Relaxed point defects in Zn2AlO2N (Cmc21)

Each is one defect in a periodic cell, named by the atoms that it adds and removes. Nearby atoms may have rearranged, and its site needn't be the most stable one. Unless it was free, the lattice is the bulk crystal's, which may come from another functional.

N in place of one O atom (Al24N25O47Zn48, charge -1), relaxed in r2SCAN:
144
Lattice="9.4628 5.5306 -5.1691 9.4628 -5.5306 5.1691 0 -11.0612 -5.1691" pbc="T T T"
Al 9.478 -3.651 -7.776
Zn 7.983 -6.487 -7.741
Zn 10.955 -6.429 -7.716
O 6.202 -7.317 -7.219
O 12.751 -7.348 -7.216
N 10.952 -4.569 -7.223
O 7.966 -4.544 -7.223
N 9.464 -7.527 -7.023
N 9.43 -1.946 -7.028
Zn 10.954 -4.546 -5.279
Al 4.739 -10.176 -5.189
Al 14.185 -10.179 -5.191
Zn 7.964 -10.093 -5.174
Zn 10.972 -10.09 -5.173
Zn 17.406 -10.095 -5.167
Al 9.473 -7.419 -5.189
Zn 3.229 -7.333 -5.156
Zn 6.25 -7.321 -5.174
Zn 12.668 -7.305 -5.187
Zn 15.691 -7.322 -5.174
Al 4.736 -4.645 -5.188
Zn 7.981 -4.555 -5.186
Al 14.195 -4.642 -5.189
Al 9.46 -1.892 -5.192
Zn 6.244 -1.798 -5.172
Zn 12.69 -1.816 -5.183
Zn 7.956 0.962 -5.174
Zn 10.974 0.96 -5.174
Al 9.464 3.638 -5.188
Zn 1.507 -10.091 -5.092
O 3.287 -9.262 -4.66
O 6.21 -9.266 -4.641
O 12.726 -9.268 -4.631
O 15.644 -9.267 -4.637
O 8.006 -6.505 -4.631
O 10.922 -6.522 -4.598
O 6.203 -3.74 -4.634
O 12.749 -3.733 -4.601
O 7.996 -0.976 -4.622
O 10.929 -0.981 -4.633
N 9.466 -9.102 -4.433
N 4.742 -6.326 -4.443
N 14.187 -6.327 -4.437
N 9.466 -3.56 -4.418
N 9.463 1.952 -4.445
Zn 7.952 -12.027 -2.581
Zn 10.976 -12.03 -2.579
Al 4.731 -11.938 -2.599
Al 14.198 -11.941 -2.602
Zn 6.25 -9.257 -2.594
Zn 12.687 -9.26 -2.588
Zn 15.693 -9.262 -2.59
Al 9.472 -9.176 -2.598
Zn 1.513 -6.533 -2.573
Zn 7.97 -6.498 -2.589
Zn 10.97 -6.493 -2.589
Zn 17.401 -6.495 -2.595
Al 4.741 -6.408 -2.605
Al 14.185 -6.409 -2.602
Zn 3.228 -3.74 -2.577
Zn 6.254 -3.738 -2.592
Zn 12.683 -3.743 -2.59
Zn 15.693 -3.735 -2.583
Al 9.472 -3.65 -2.595
Zn 7.964 -0.982 -2.582
Zn 10.973 -0.982 -2.591
Al 4.739 -0.886 -2.6
Al 14.194 -0.886 -2.605
Zn 6.25 1.799 -2.583
Zn 12.688 1.796 -2.587
Al 9.469 1.871 -2.608
Zn 3.174 -9.319 -2.545
O 6.202 -12.858 -2.049
O 12.734 -12.85 -2.043
O 8.01 -10.084 -2.046
O 10.935 -10.086 -2.038
O 3.287 -7.301 -2.045
O 6.211 -7.312 -2.048
O 12.726 -7.321 -2.035
O 15.646 -7.319 -2.046
O 1.467 -4.562 -2.05
O 8.006 -4.559 -2.033
O 10.931 -4.557 -2.02
O 17.454 -4.549 -2.049
O 3.274 -1.793 -2.043
O 6.202 -1.797 -2.043
O 12.733 -1.795 -2.039
O 15.658 -1.792 -2.041
O 8.002 0.959 -2.049
O 10.933 0.959 -2.049
N 9.464 -13.018 -1.859
N 4.773 -10.255 -1.855
N 14.187 -10.26 -1.855
N 4.746 -4.724 -1.857
N 4.746 0.796 -1.86
N 14.193 0.792 -1.856
N 9.469 -7.497 -1.846
N 14.192 -4.733 -1.844
N 9.47 -1.969 -1.841
Al 9.454 -12.935 -0.021
Zn 7.954 -10.084 -0.005
Zn 10.975 -10.095 0.009
Al 9.467 -7.413 -0.011
Zn 6.238 -7.326 -0.003
Zn 12.687 -7.325 0.007
Al 4.735 -4.652 -0.02
Al 14.195 -4.65 -0.009
Zn 7.962 -4.56 0.008
Zn 10.976 -4.558 0.016
Al 9.468 -1.885 -0.006
Zn 3.22 -1.79 0.014
Zn 6.241 -1.796 0.004
Zn 12.69 -1.799 0.003
Zn 15.705 -1.794 0.006
O 7.986 -12.022 0.528
O 10.928 -12.036 0.539
O 6.203 -9.265 0.547
O 12.734 -9.269 0.545
O 8 -6.506 0.543
O 3.269 -3.745 0.533
O 6.2 -3.742 0.54
O 15.662 -3.741 0.539
O 1.464 -0.997 0.509
O 8.002 -0.976 0.541
O 10.934 -0.974 0.544
O 17.462 -0.981 0.539
O 10.93 -6.504 0.554
O 12.734 -3.74 0.556
N 9.426 -14.609 0.71
N 9.466 -9.097 0.73
N 4.731 -6.332 0.729
N 14.199 -6.334 0.733
N 9.467 -3.565 0.744
N 4.738 -0.798 0.729
N 14.195 -0.798 0.73
Al 9.464 -9.184 2.565
Zn 7.956 -6.504 2.589
Zn 10.972 -6.495 2.61
Zn 6.234 -3.737 2.586
Zn 12.684 -3.741 2.612
Al 9.468 -3.648 2.583
O 7.994 -4.559 3.12
O 10.927 -4.555 3.147
N 9.459 -7.503 3.31
